Relaxed structures from a DFT study of these cases:
- a 2-atom Ir cluster on monolayer MoTe2
- a single Ir adatom on monolayer MoTe2
- a 3-atom Ir cluster on monolayer MoTe2
- a 4-atom Ir cluster on monolayer MoTe2
- a 5-atom Ir cluster on monolayer MoTe2
- a 6-atom Ir cluster on monolayer MoTe2

They can include metastable forms and reference structures, such as a clean host or a free molecule. Learned potentials proposed many of the starting structures, and made any amorphous part.

A slab (IrMo16Te32, net moment 1 μB), relaxed in r2SCAN+rVV10:
49
Lattice="14.1584 0 0 7.0792 12.2615 0 0 0 22.1" pbc="T T F"
Te 1.76 1.02 1.975
Te 5.314 1.043 1.979
Te 8.847 1.041 1.979
Te 12.39 1.022 1.979
Te 3.531 4.082 1.974
Te 10.608 4.087 1.986
Te 14.152 4.08 1.975
Te 15.949 7.146 1.979
Te 12.388 7.154 1.967
Te 7.074 10.208 1.986
Te 10.62 10.216 1.967
Te 14.168 10.224 1.989
Te 17.714 10.207 1.979
Te 7.073 4.141 2.082
Te 5.352 7.121 2.081
Te 8.822 7.137 2.061
Mo 3.542 -0.001 3.757
Mo 7.083 0.017 3.776
Mo 1.77 3.066 3.775
Mo 5.252 3.071 3.801
Mo 8.877 3.062 3.805
Mo 12.379 3.069 3.777
Mo 3.516 6.078 3.8
Mo 10.659 6.114 3.789
Mo 14.158 6.133 3.757
Mo 8.856 9.239 3.79
Mo 12.387 9.195 3.769
Mo 15.944 9.191 3.776
Mo 19.479 9.222 3.805
Mo 7.078 12.252 3.777
Mo 17.694 12.259 3.763
Mo 7.099 6.143 3.895
Te 1.768 1.016 5.558
Te 5.286 0.995 5.57
Te 8.867 0.997 5.578
Te 12.387 1.021 5.561
Te 3.509 4.069 5.611
Te 10.631 4.088 5.598
Te 14.152 4.088 5.558
Te 15.893 7.145 5.57
Te 12.428 7.157 5.57
Te 7.086 10.227 5.597
Te 10.643 10.25 5.57
Te 14.163 10.221 5.558
Te 17.686 10.246 5.578
Te 7.054 3.855 5.716
Te 5.096 7.247 5.716
Te 9.046 7.266 5.659
Ir 7.088 6.136 6.687

A slab (IrMo16Te32, net moment 1 μB), relaxed in PBEsol:
49
Lattice="13.9651 0 0 6.9826 12.0942 0 0 0 21.7983" pbc="T T F"
Te 1.735 1.009 1.914
Te 5.242 1.029 1.918
Te 8.726 1.024 1.915
Te 12.223 1.01 1.919
Te 3.486 4.028 1.91
Te 10.464 4.032 1.919
Te 13.961 4.022 1.914
Te 15.731 7.049 1.918
Te 12.216 7.056 1.907
Te 6.978 10.069 1.919
Te 10.473 10.075 1.907
Te 13.973 10.083 1.928
Te 17.469 10.069 1.915
Te 6.98 4.09 2.024
Te 5.286 7.024 2.023
Te 8.691 7.034 2.008
Mo 3.492 -0.001 3.704
Mo 6.986 0.016 3.724
Mo 1.75 3.026 3.724
Mo 5.183 3.03 3.748
Mo 8.762 3.017 3.749
Mo 12.209 3.029 3.724
Mo 3.47 5.997 3.748
Mo 10.511 6.027 3.738
Mo 13.965 6.048 3.703
Mo 8.73 9.113 3.738
Mo 12.216 9.068 3.718
Mo 15.726 9.066 3.724
Mo 19.212 9.103 3.749
Mo 6.982 12.082 3.724
Mo 17.452 12.091 3.709
Mo 6.996 6.055 3.858
Te 1.743 1.003 5.516
Te 5.213 0.981 5.527
Te 8.747 0.982 5.536
Te 12.219 1.007 5.516
Te 13.96 4.032 5.515
Te 15.675 7.047 5.527
Te 12.258 7.058 5.527
Te 10.496 10.111 5.528
Te 13.968 10.08 5.516
Te 17.443 10.108 5.536
Te 3.466 4.017 5.57
Te 10.483 4.032 5.558
Te 8.935 7.174 5.621
Te 6.987 10.086 5.558
Te 6.966 3.79 5.669
Te 5.019 7.161 5.668
Ir 6.991 6.052 6.66

A slab (IrMo16Te32, net moment 1 μB), relaxed in rev-vdW-DF2:
49
Lattice="14.1524 0 0 7.0762 12.2564 0 0 0 22.0907" pbc="T T F"
Te 1.76 1.021 1.958
Te 5.312 1.043 1.962
Te 8.843 1.039 1.96
Te 12.385 1.022 1.963
Te 3.531 4.081 1.954
Te 10.604 4.086 1.964
Te 14.147 4.077 1.958
Te 8.813 7.131 2.049
Te 15.942 7.143 1.962
Te 12.381 7.151 1.95
Te 7.072 10.204 1.965
Te 10.614 10.211 1.95
Te 14.161 10.219 1.973
Te 17.704 10.203 1.96
Te 7.073 4.141 2.068
Te 5.353 7.119 2.067
Mo 3.539 -0.001 3.754
Mo 7.079 0.017 3.774
Mo 1.771 3.065 3.773
Mo 5.251 3.072 3.798
Mo 8.877 3.059 3.801
Mo 12.373 3.069 3.774
Mo 3.516 6.075 3.798
Mo 10.653 6.11 3.788
Mo 14.152 6.13 3.754
Mo 8.849 9.235 3.788
Mo 12.38 9.191 3.768
Mo 15.938 9.187 3.774
Mo 19.47 9.223 3.801
Mo 7.076 12.245 3.774
Mo 17.685 12.253 3.76
Mo 7.093 6.138 3.903
Te 1.766 1.016 5.571
Te 5.282 0.995 5.583
Te 8.864 0.995 5.592
Te 12.383 1.021 5.572
Te 3.51 4.069 5.626
Te 10.625 4.086 5.613
Te 14.147 4.085 5.571
Te 15.886 7.141 5.583
Te 12.423 7.153 5.584
Te 7.082 10.222 5.613
Te 10.637 10.246 5.584
Te 14.156 10.216 5.572
Te 17.677 10.243 5.592
Te 7.056 3.847 5.729
Te 5.09 7.251 5.729
Te 9.05 7.268 5.677
Ir 7.085 6.133 6.72

A slab (Ir2Mo16Te32), relaxed in r2SCAN+rVV10:
50
Lattice="14.1584 0 0 7.0792 12.2615 0 0 0 22.1" pbc="T T F"
Te 1.777 1.008 1.929
Te 12.394 1.031 1.935
Te 3.564 4.073 1.946
Te 7.058 4.117 1.863
Te 10.629 4.088 1.935
Te 14.162 4.09 1.928
Te 8.855 7.151 1.92
Te 12.38 7.165 1.93
Te 15.928 7.18 1.945
Te 7.081 10.225 1.92
Te 10.628 10.223 1.945
Te 17.713 10.185 1.863
Te 5.397 1.006 1.983
Te 5.322 7.16 1.95
Te 14.188 10.302 1.982
Te 8.953 1.082 2.211
Mo 3.555 0.015 3.729
Mo 1.77 3.056 3.718
Mo 5.359 3.066 3.75
Mo 7.119 6.107 3.718
Mo 10.597 6.129 3.723
Mo 14.15 6.135 3.718
Mo 17.695 6.129 3.721
Mo 8.831 9.185 3.726
Mo 12.409 9.202 3.729
Mo 15.953 9.239 3.75
Mo 19.467 9.243 3.718
Mo 21.225 12.244 3.723
Mo 7.108 0.016 3.833
Mo 12.424 3.086 3.76
Mo 8.79 3.32 3.775
Mo 17.889 12.084 3.775
Te 1.778 1.011 5.511
Te 3.529 4.082 5.507
Te 14.215 4.12 5.527
Te 8.851 7.149 5.535
Te 15.919 7.146 5.507
Te 5.333 7.166 5.478
Te 12.383 7.165 5.51
Te 7.078 10.222 5.535
Te 10.614 10.216 5.511
Te 5.304 1.033 5.555
Te 14.165 10.208 5.555
Te 12.512 1.124 5.667
Te 10.769 4.143 5.667
Te 6.931 4.174 5.678
Te 17.699 10.047 5.677
Ir 10.119 0.306 6.09
Ir 8.864 2.48 6.09
Te 8.095 0.586 7.647

A slab (Ir2Mo16Te32, net moment 4 μB), relaxed in r2SCAN+rVV10:
50
Lattice="14.1584 0 0 7.0792 12.2615 0 0 0 22.1" pbc="T T F"
Te 1.77 1.027 1.983
Te 5.308 1.027 1.984
Te 8.85 1.027 1.978
Te 12.388 1.027 1.978
Te 3.538 4.087 1.988
Te 7.075 4.088 1.98
Te 14.162 4.089 1.98
Te 5.318 7.149 1.983
Te 15.92 7.149 1.984
Te 7.084 10.212 1.979
Te 10.619 10.223 1.977
Te 14.154 10.212 1.979
Te 17.698 10.215 1.998
Te 10.618 4.12 2.068
Te 8.878 7.135 2.069
Te 12.36 7.135 2.069
Mo 10.618 0.013 3.78
Mo 5.316 3.071 3.782
Mo 8.805 3.053 3.791
Mo 12.431 3.053 3.792
Mo 15.921 3.071 3.783
Mo 7.052 6.099 3.798
Mo 14.185 6.101 3.799
Mo 17.698 6.138 3.774
Mo 5.322 9.189 3.783
Mo 8.862 9.238 3.792
Mo 12.377 9.237 3.792
Mo 15.915 9.189 3.783
Mo 10.618 12.259 3.777
Mo 14.162 12.258 3.768
Mo 21.233 12.257 3.769
Mo 10.62 6.129 3.903
Te 1.769 1.021 5.566
Te 5.311 1.022 5.565
Te 8.833 0.998 5.579
Te 12.403 0.998 5.579
Te 10.619 3.934 5.633
Te 3.54 4.089 5.569
Te 7.066 4.077 5.608
Te 14.171 4.077 5.606
Te 5.285 7.152 5.583
Te 8.732 7.225 5.638
Te 12.51 7.228 5.642
Te 15.953 7.152 5.583
Te 7.069 10.24 5.58
Te 10.62 10.241 5.598
Te 14.168 10.242 5.581
Te 17.698 10.219 5.565
Ir 10.621 6.117 6.936
Ir 10.644 6.007 9.239

A slab (Ir2Mo16Te32), relaxed in r2SCAN+rVV10:
50
Lattice="14.1584 0 0 7.0792 12.2615 0 0 0 22.1" pbc="T T F"
Te 8.827 7.154 1.949
Te 10.591 10.244 1.936
Te 1.762 1.042 1.99
Te 5.315 1.01 1.993
Te 8.849 1.011 1.999
Te 12.386 1.044 2.014
Te 3.546 4.071 1.979
Te 7.084 4.067 1.989
Te 10.615 4.052 1.97
Te 5.299 7.157 1.971
Te 7.074 10.229 2.006
Te 14.196 10.216 1.996
Te 17.694 10.217 2.001
Te 14.167 4.123 2.066
Te 12.384 7.127 2.054
Te 15.916 7.141 2.058
Mo 12.348 9.28 3.727
Mo 14.164 0.023 3.795
Mo 1.819 3.066 3.807
Mo 5.305 3.058 3.784
Mo 8.864 3.055 3.792
Mo 12.355 3.089 3.823
Mo 3.578 6.09 3.784
Mo 7.073 6.138 3.756
Mo 10.518 6.064 3.767
Mo 8.871 9.19 3.77
Mo 15.951 9.203 3.833
Mo 19.461 9.189 3.789
Mo 10.601 12.252 3.772
Mo 14.16 12.253 3.791
Mo 17.698 12.257 3.798
Mo 14.174 6.142 3.865
Te 12.196 7.24 5.484
Te 1.785 1.01 5.59
Te 5.302 1.011 5.572
Te 8.844 1.015 5.59
Te 12.381 1.018 5.593
Te 14.183 4.026 5.643
Te 3.57 4.077 5.608
Te 7.079 4.088 5.56
Te 10.591 4.08 5.619
Te 5.344 7.143 5.575
Te 8.796 7.15 5.573
Te 7.093 10.216 5.564
Te 10.613 10.238 5.589
Te 14.155 10.172 5.622
Te 17.733 10.237 5.608
Te 16.155 7.214 5.702
Ir 14.098 6.328 6.782
Ir 13.179 8.573 7.379

A slab (Ir2Mo16Te32, net moment 2 μB), relaxed in r2SCAN+rVV10:
50
Lattice="14.1584 0 0 7.0792 12.2615 0 0 0 22.1" pbc="T T F"
Te 3.557 4.091 1.949
Te 15.94 7.166 1.949
Te 1.765 0.996 1.972
Te 5.303 1.02 1.994
Te 8.846 1.02 1.98
Te 7.091 4.086 1.981
Te 8.86 7.145 1.999
Te 5.308 7.152 2.012
Te 12.363 7.162 1.971
Te 7.078 10.231 1.999
Te 10.616 10.216 1.983
Te 14.154 10.213 1.994
Te 17.703 10.229 1.981
Te 12.381 1.041 2.051
Te 10.632 4.071 2.052
Te 14.13 4.071 2.113
Mo 0.024 0.006 3.813
Mo 7.086 0.004 3.78
Mo 1.885 3.007 3.778
Mo 8.822 3.035 3.794
Mo 5.308 3.087 3.769
Mo 7.092 6.118 3.79
Mo 10.636 6.149 3.813
Mo 17.665 6.112 3.779
Mo 14.165 6.26 3.777
Mo 8.852 9.198 3.781
Mo 12.371 9.184 3.783
Mo 15.947 9.184 3.769
Mo 19.463 9.213 3.79
Mo 10.6 12.253 3.783
Mo 17.659 12.253 3.794
Mo 12.313 3.021 3.882
Te 14.343 4.194 5.447
Te 1.787 1.014 5.614
Te 5.306 1.024 5.558
Te 8.83 1.011 5.603
Te 3.582 4.084 5.601
Te 7.058 4.08 5.583
Te 5.3 7.147 5.561
Te 8.839 7.174 5.587
Te 12.39 7.171 5.614
Te 15.946 7.19 5.601
Te 7.093 10.198 5.587
Te 10.618 10.218 5.58
Te 14.159 10.214 5.558
Te 17.681 10.203 5.583
Te 12.371 0.859 5.691
Te 10.469 4.153 5.691
Ir 12.527 3.146 6.779
Ir 14.412 4.239 7.894

A slab (Ir2Mo16Te32), relaxed in r2SCAN+rVV10:
50
Lattice="14.1584 0 0 7.0792 12.2615 0 0 0 22.1" pbc="T T F"
Te 5.327 7.096 1.95
Te 1.781 1.014 2.016
Te 5.297 1.015 2.015
Te 8.817 1.06 1.951
Te 12.419 1.059 1.953
Te 3.539 4.069 2.019
Te 7.091 4.085 2.011
Te 10.619 4.133 1.999
Te 14.146 4.084 2.011
Te 15.911 7.095 1.95
Te 8.851 7.185 2.05
Te 7.122 10.23 1.983
Te 14.116 10.231 1.983
Te 17.699 10.181 1.967
Te 12.386 7.185 2.051
Te 10.619 10.214 2.059
Mo 10.618 0.06 3.674
Mo 5.386 9.136 3.723
Mo 15.854 9.136 3.723
Mo 3.54 0.001 3.832
Mo 7.096 0.007 3.795
Mo 14.14 0.004 3.795
Mo 5.327 3.051 3.807
Mo 8.889 3.076 3.781
Mo 12.347 3.075 3.782
Mo 15.911 3.05 3.807
Mo 7.066 6.124 3.804
Mo 10.619 6.145 3.833
Mo 14.171 6.123 3.804
Mo 17.698 6.146 3.78
Mo 8.832 9.234 3.853
Mo 12.406 9.234 3.853
Te 17.7 10.219 5.35
Te 12.351 0.948 5.618
Te 1.748 1.018 5.606
Te 5.331 1.019 5.607
Te 8.884 0.951 5.617
Te 3.539 4.094 5.577
Te 7.105 4.075 5.587
Te 10.619 4.095 5.621
Te 14.132 4.074 5.588
Te 5.306 7.152 5.585
Te 8.83 7.16 5.614
Te 12.408 7.16 5.614
Te 15.931 7.152 5.584
Te 10.619 10.235 5.644
Te 6.969 10.257 5.647
Te 14.272 10.26 5.647
Ir 16.435 11.275 7.236
Ir 18.942 11.282 7.245

A slab (Ir2Mo16Te32), relaxed in PBEsol:
50
Lattice="13.9651 0 0 6.9826 12.0942 0 0 0 21.7983" pbc="T T F"
Te 1.741 1.03 1.933
Te 5.241 0.995 1.93
Te 8.727 0.995 1.937
Te 3.497 4.013 1.916
Te 6.988 4.008 1.926
Te 10.473 3.993 1.901
Te 5.22 7.059 1.911
Te 8.702 7.06 1.886
Te 6.978 10.089 1.948
Te 10.442 10.109 1.868
Te 14.009 10.078 1.931
Te 17.454 10.076 1.937
Te 12.218 1.03 1.958
Te 13.977 4.069 2.008
Te 12.211 7.028 1.998
Te 15.691 7.038 2.001
Mo 13.974 0.023 3.746
Mo 5.231 3.016 3.731
Mo 8.747 3.014 3.737
Mo 3.523 6.002 3.735
Mo 10.366 5.974 3.711
Mo 6.973 6.051 3.7
Mo 8.757 9.066 3.72
Mo 19.195 9.062 3.739
Mo 12.174 9.163 3.667
Mo 10.46 12.081 3.722
Mo 13.964 12.087 3.738
Mo 17.453 12.087 3.745
Mo 1.802 3.027 3.759
Mo 12.184 3.054 3.772
Mo 13.973 6.056 3.82
Mo 15.737 9.074 3.78
Te 12.005 7.157 5.425
Te 1.767 0.994 5.55
Te 5.23 0.998 5.531
Te 8.721 1.003 5.544
Te 12.21 1.005 5.547
Te 6.984 4.03 5.515
Te 5.272 7.042 5.533
Te 8.668 7.051 5.529
Te 6.999 10.075 5.522
Te 3.526 4.02 5.571
Te 10.445 4.027 5.58
Te 13.994 3.97 5.597
Te 13.967 10.036 5.572
Te 10.479 10.095 5.559
Te 17.494 10.097 5.569
Te 15.954 7.126 5.675
Ir 13.891 6.256 6.745
Ir 12.965 8.494 7.326

A slab (Ir2Mo16Te32), relaxed in rev-vdW-DF2:
50
Lattice="14.1524 0 0 7.0762 12.2564 0 0 0 22.0907" pbc="T T F"
Te 10.611 4.051 1.946
Te 8.821 7.152 1.93
Te 10.584 10.242 1.913
Te 1.762 1.043 1.972
Te 5.312 1.008 1.974
Te 8.845 1.009 1.982
Te 12.381 1.043 2
Te 3.546 4.066 1.959
Te 7.083 4.062 1.972
Te 12.373 7.127 2.039
Te 15.904 7.133 2.048
Te 5.292 7.152 1.955
Te 7.07 10.224 1.99
Te 14.194 10.21 1.98
Te 17.687 10.21 1.983
Te 14.165 4.124 2.051
Mo 12.335 9.284 3.721
Mo 14.16 0.023 3.793
Mo 1.827 3.066 3.806
Mo 5.303 3.055 3.781
Mo 8.865 3.054 3.789
Mo 12.347 3.095 3.82
Mo 3.574 6.082 3.785
Mo 7.068 6.133 3.752
Mo 10.51 6.056 3.764
Mo 8.871 9.188 3.768
Mo 15.947 9.193 3.835
Mo 19.453 9.184 3.789
Mo 10.597 12.245 3.769
Mo 14.153 12.249 3.789
Mo 17.688 12.249 3.796
Mo 14.157 6.141 3.868
Te 12.174 7.253 5.49
Te 1.787 1.009 5.605
Te 5.3 1.009 5.586
Te 8.839 1.015 5.603
Te 12.375 1.02 5.603
Te 14.181 4.031 5.647
Te 3.573 4.071 5.626
Te 7.078 4.083 5.571
Te 10.588 4.081 5.636
Te 5.344 7.137 5.59
Te 8.788 7.146 5.585
Te 7.091 10.212 5.577
Te 10.611 10.235 5.61
Te 14.152 10.166 5.634
Te 17.728 10.232 5.626
Te 16.166 7.215 5.734
Ir 14.082 6.34 6.812
Ir 13.168 8.589 7.415

A slab (Ir2Mo16Te32, net moment 4 μB), relaxed in PBEsol:
50
Lattice="13.9651 0 0 6.9826 12.0942 0 0 0 21.7983" pbc="T T F"
Te 1.748 1.008 1.928
Te 5.233 1.007 1.926
Te 8.73 1.018 1.921
Te 12.219 1.019 1.924
Te 3.49 4.025 1.922
Te 6.98 4.026 1.912
Te 13.965 4.026 1.916
Te 5.245 7.052 1.912
Te 15.703 7.052 1.912
Te 6.99 10.075 1.918
Te 10.472 10.084 1.915
Te 13.959 10.076 1.914
Te 17.458 10.082 1.938
Te 10.475 4.067 2.016
Te 8.763 7.035 2.013
Te 12.186 7.036 2.013
Mo 10.474 0.018 3.732
Mo 5.245 3.027 3.727
Mo 8.682 3.016 3.745
Mo 15.701 3.028 3.73
Mo 6.949 6.01 3.737
Mo 14 6.012 3.739
Mo 17.457 6.053 3.71
Mo 5.252 9.062 3.726
Mo 8.743 9.115 3.743
Mo 12.206 9.119 3.739
Mo 15.697 9.063 3.724
Mo 10.473 12.085 3.732
Mo 13.971 12.091 3.717
Mo 20.942 12.09 3.721
Mo 12.263 3.017 3.751
Mo 10.474 6.043 3.862
Te 1.745 1.008 5.526
Te 5.238 1.007 5.524
Te 8.711 0.987 5.541
Te 12.236 0.985 5.544
Te 3.492 4.034 5.519
Te 5.207 7.052 5.533
Te 15.743 7.054 5.533
Te 6.969 10.101 5.539
Te 13.98 10.104 5.537
Te 17.456 10.077 5.518
Te 10.468 3.874 5.607
Te 6.962 4.024 5.564
Te 13.984 4.026 5.569
Te 8.587 7.129 5.59
Te 12.362 7.139 5.588
Te 10.475 10.096 5.566
Ir 10.477 6.059 6.907
Ir 10.5 6.099 9.199

A slab (Ir2Mo16Te32, net moment 4 μB), relaxed in rev-vdW-DF2:
50
Lattice="14.1524 0 0 7.0762 12.2564 0 0 0 22.0907" pbc="T T F"
Te 1.77 1.025 1.967
Te 5.306 1.025 1.966
Te 8.846 1.028 1.96
Te 12.383 1.028 1.96
Te 3.538 4.085 1.969
Te 7.072 4.086 1.959
Te 14.156 4.086 1.959
Te 5.316 7.146 1.965
Te 15.913 7.146 1.965
Te 7.083 10.207 1.962
Te 10.614 10.219 1.957
Te 14.146 10.208 1.961
Te 17.691 10.212 1.983
Te 10.614 4.12 2.056
Te 8.878 7.131 2.057
Te 12.351 7.131 2.057
Mo 10.614 0.017 3.778
Mo 5.315 3.07 3.778
Mo 8.798 3.052 3.789
Mo 12.43 3.052 3.79
Mo 15.914 3.07 3.779
Mo 7.048 6.095 3.795
Mo 14.181 6.096 3.795
Mo 17.691 6.135 3.77
Mo 5.322 9.184 3.781
Mo 8.86 9.236 3.792
Mo 12.369 9.237 3.79
Mo 15.906 9.184 3.78
Mo 10.614 12.252 3.775
Mo 14.157 12.252 3.766
Mo 21.224 12.252 3.767
Mo 10.615 6.127 3.911
Te 1.768 1.022 5.578
Te 5.308 1.022 5.577
Te 8.829 0.997 5.593
Te 12.4 0.997 5.594
Te 10.613 3.923 5.649
Te 3.538 4.086 5.58
Te 7.061 4.075 5.622
Te 14.167 4.076 5.622
Te 5.282 7.148 5.597
Te 15.947 7.148 5.597
Te 7.066 10.238 5.595
Te 10.615 10.238 5.617
Te 14.163 10.238 5.594
Te 17.691 10.214 5.577
Te 8.72 7.226 5.656
Te 12.51 7.228 5.655
Ir 10.616 6.112 6.986
Ir 10.636 5.986 9.294

A slab (Ir3Mo16Te32, net moment 1 μB), relaxed in r2SCAN+rVV10:
51
Lattice="14.1584 0 0 7.0792 12.2615 0 0 0 22.1" pbc="T T F"
Te 8.865 0.943 1.935
Te 5.286 0.962 1.945
Te 7.072 4.088 1.926
Te 10.698 4.118 1.92
Te 8.903 7.205 1.925
Te 1.762 1.02 2.035
Te 12.391 1.015 2.046
Te 3.482 4.093 1.955
Te 14.164 4.081 2.027
Te 5.265 7.199 1.952
Te 12.394 7.155 2.041
Te 7.073 10.231 2.041
Te 10.616 10.22 2.024
Te 14.158 10.22 2.044
Te 17.704 10.221 2.017
Te 15.94 7.147 2.054
Mo 5.101 2.935 3.712
Mo 9.068 2.952 3.662
Mo 7.099 6.379 3.686
Mo 0.006 0.004 3.839
Mo 3.543 0.004 3.812
Mo 7.078 0.064 3.81
Mo 1.777 3.063 3.821
Mo 12.373 3.084 3.813
Mo 3.603 6.09 3.822
Mo 10.566 6.101 3.8
Mo 14.157 6.109 3.827
Mo 8.85 9.181 3.808
Mo 12.37 9.205 3.828
Mo 15.955 9.214 3.822
Mo 19.457 9.192 3.82
Mo 17.676 12.254 3.819
Te 7.082 4.09 4.88
Te 1.781 1.025 5.627
Te 12.375 1.028 5.612
Te 14.153 4.07 5.616
Te 12.374 7.141 5.592
Te 15.943 7.151 5.589
Te 7.078 10.206 5.615
Te 10.6 10.224 5.61
Te 14.164 10.232 5.591
Te 17.706 10.226 5.63
Te 5.309 0.946 5.724
Te 8.835 1.025 5.661
Te 3.492 4.115 5.723
Te 10.619 4.102 5.665
Te 5.285 7.161 5.689
Te 8.9 7.175 5.704
Ir 5.71 3.274 6.742
Ir 7.109 5.649 6.786
Ir 8.4 3.341 6.875

A slab (Ir3Mo16Te32, net moment 1 μB), relaxed in r2SCAN+rVV10:
51
Lattice="14.1584 0 0 7.0792 12.2615 0 0 0 22.1" pbc="T T F"
Te 1.77 1.032 1.986
Te 5.313 1.015 1.959
Te 8.856 1.021 1.96
Te 12.383 1.025 1.967
Te 3.543 4.089 1.951
Te 7.09 4.081 1.969
Te 10.623 4.081 1.96
Te 14.16 4.126 2.035
Te 5.309 7.149 1.951
Te 8.857 7.153 1.96
Te 7.07 10.212 1.986
Te 10.627 10.213 1.956
Te 17.665 10.197 2.035
Te 12.416 7.147 2.071
Te 15.908 7.164 2.146
Te 14.177 10.197 2.07
Mo 10.608 0.028 3.774
Mo 14.145 0.007 3.771
Mo 7.094 0.052 3.775
Mo 1.815 3.083 3.785
Mo 5.297 3.063 3.75
Mo 8.867 3.055 3.766
Mo 12.359 3.061 3.775
Mo 3.635 6.075 3.797
Mo 7.075 6.143 3.75
Mo 10.581 6.093 3.775
Mo 5.316 9.148 3.785
Mo 8.866 9.198 3.763
Mo 12.333 9.229 3.823
Mo 10.626 12.246 3.762
Mo 14.122 6.087 3.892
Mo 15.947 9.25 3.891
Te 7.085 4.084 5.532
Te 1.783 1.006 5.554
Te 8.854 1.036 5.584
Te 12.383 1.025 5.569
Te 5.297 1.052 5.557
Te 14.153 3.934 5.625
Te 3.584 4.047 5.599
Te 10.609 4.076 5.584
Te 5.366 7.135 5.599
Te 8.817 7.149 5.557
Te 7.099 10.214 5.554
Te 10.562 10.251 5.6
Te 17.827 10.299 5.624
Te 16.095 7.056 5.655
Te 12.186 7.231 5.666
Te 13.989 10.355 5.666
Ir 14.095 6.159 6.859
Ir 15.871 9.237 6.858
Ir 13.911 8.317 7.908

A slab (Ir3Mo16Te32, net moment 3 μB), relaxed in r2SCAN+rVV10:
51
Lattice="14.1584 0 0 7.0792 12.2615 0 0 0 22.1" pbc="T T F"
Te 8.873 1.039 1.94
Te 14.155 10.188 1.94
Te 1.768 1.02 2.043
Te 12.396 1.024 1.963
Te 3.54 4.09 2.043
Te 7.07 4.091 2.003
Te 10.61 4.087 2.009
Te 14.17 4.08 1.985
Te 15.93 7.145 1.962
Te 5.322 7.151 1.978
Te 8.842 7.157 2.007
Te 12.384 7.16 2.01
Te 7.087 10.207 1.978
Te 10.611 10.224 2.002
Te 17.702 10.215 1.991
Te 5.29 1.033 2.112
Mo 10.62 0.033 3.759
Mo 8.828 3.038 3.795
Mo 12.402 3.054 3.779
Mo 15.905 3.078 3.831
Mo 5.341 3.185 3.843
Mo 7.064 6.127 3.796
Mo 10.61 6.136 3.798
Mo 14.177 6.125 3.779
Mo 17.703 6.179 3.779
Mo 5.329 9.185 3.778
Mo 8.845 9.211 3.796
Mo 12.401 9.229 3.795
Mo 15.9 9.179 3.759
Mo 10.531 12.174 3.843
Mo 14.295 12.183 3.753
Mo 21.198 12.233 3.779
Te 5.413 0.962 5.388
Te 17.693 10.221 5.532
Te 8.887 1.011 5.594
Te 12.366 1.016 5.576
Te 1.628 1.053 5.645
Te 10.63 4.075 5.569
Te 14.114 4.113 5.597
Te 3.441 4.194 5.645
Te 12.405 7.149 5.569
Te 5.31 7.166 5.593
Te 8.838 7.159 5.583
Te 15.922 7.175 5.577
Te 7.068 10.211 5.593
Te 14.187 10.191 5.594
Te 7.2 4.154 5.716
Te 10.621 10.08 5.717
Ir 3.624 0.11 6.882
Ir 5.256 2.938 6.883
Ir 4.379 1.56 8.646

A slab (Ir3Mo16Te32, net moment 3 μB), relaxed in r2SCAN+rVV10:
51
Lattice="14.1584 0 0 7.0792 12.2615 0 0 0 22.1" pbc="T T F"
Te 12.325 7.197 1.899
Te 15.992 7.198 1.898
Te 1.775 1.006 2.01
Te 5.312 1.048 2.006
Te 8.846 1.048 2.006
Te 12.383 1.007 2.01
Te 3.535 4.058 2.023
Te 10.622 4.059 2.023
Te 5.305 7.118 2.036
Te 8.853 7.117 2.037
Te 7.08 10.205 1.986
Te 10.598 10.233 1.958
Te 14.159 10.245 1.994
Te 17.72 10.234 1.958
Te 7.079 4.061 2.055
Te 14.158 4.098 2.06
Mo 14.159 6.397 3.682
Mo 12.346 9.191 3.747
Mo 15.971 9.191 3.746
Mo 7.08 0.032 3.795
Mo 1.853 2.999 3.823
Mo 12.305 3 3.824
Mo 5.284 3.056 3.844
Mo 8.873 3.055 3.844
Mo 7.079 6.104 3.833
Mo 10.687 6.113 3.805
Mo 17.629 6.113 3.804
Mo 8.86 9.203 3.783
Mo 19.457 9.202 3.783
Mo 7.079 12.24 3.798
Mo 10.65 12.241 3.783
Mo 17.666 12.243 3.784
Te 14.158 4.304 5.215
Te 14.159 10.211 5.524
Te 5.309 1.001 5.616
Te 8.849 1.001 5.617
Te 7.079 4.07 5.63
Te 5.282 7.153 5.579
Te 8.876 7.152 5.579
Te 12.394 7.219 5.588
Te 15.924 7.22 5.588
Te 7.079 10.171 5.583
Te 10.632 10.204 5.58
Te 17.685 10.204 5.579
Te 1.786 0.87 5.654
Te 12.373 0.871 5.654
Te 3.551 4.114 5.747
Te 10.606 4.114 5.748
Ir 12.774 3.089 6.87
Ir 15.543 3.088 6.87
Ir 14.158 3.098 8.841

A slab (Ir3Mo16Te32, net moment 3 μB), relaxed in r2SCAN+rVV10:
51
Lattice="14.1584 0 0 7.0792 12.2615 0 0 0 22.1" pbc="T T F"
Te 1.696 1.044 1.853
Te 8.94 1.048 1.864
Te 12.384 1.026 1.917
Te 10.63 4.094 1.934
Te 14.161 4.099 1.95
Te 7.147 4.153 1.864
Te 8.85 7.147 1.917
Te 12.4 7.149 1.95
Te 5.312 7.152 1.923
Te 10.602 10.143 1.853
Te 7.066 10.21 1.947
Te 17.699 10.22 1.923
Te 5.376 1.06 2.044
Te 3.537 4.063 1.959
Te 15.95 7.165 1.964
Te 14.136 10.228 1.959
Mo 7.313 0.033 3.698
Mo 14.135 0.02 3.718
Mo 8.845 3.063 3.728
Mo 12.387 3.059 3.727
Mo 5.455 3.251 3.698
Mo 3.592 6.135 3.737
Mo 7.082 6.147 3.721
Mo 10.613 6.132 3.727
Mo 8.854 9.166 3.718
Mo 15.958 9.239 3.737
Mo 19.446 9.183 3.731
Mo 10.311 12.084 3.702
Mo 17.714 12.255 3.721
Mo 15.884 3.01 3.752
Mo 14.168 6.136 3.752
Mo 12.319 9.186 3.752
Ir 5.125 0.915 4.66
Te 12.394 1.017 5.527
Te 10.64 4.099 5.514
Te 14.136 4.085 5.537
Te 12.376 7.134 5.537
Te 5.328 7.154 5.546
Te 8.847 7.16 5.527
Te 15.963 7.173 5.515
Te 7.07 10.213 5.496
Te 17.709 10.233 5.546
Te 1.715 1.001 5.584
Te 8.962 1.095 5.636
Te 3.478 4.081 5.553
Te 7.199 4.149 5.636
Te 10.574 10.181 5.584
Te 14.122 10.168 5.554
Ir 6.67 0.271 6.5
Ir 5.34 2.575 6.5
Te 5.071 0.884 8.389
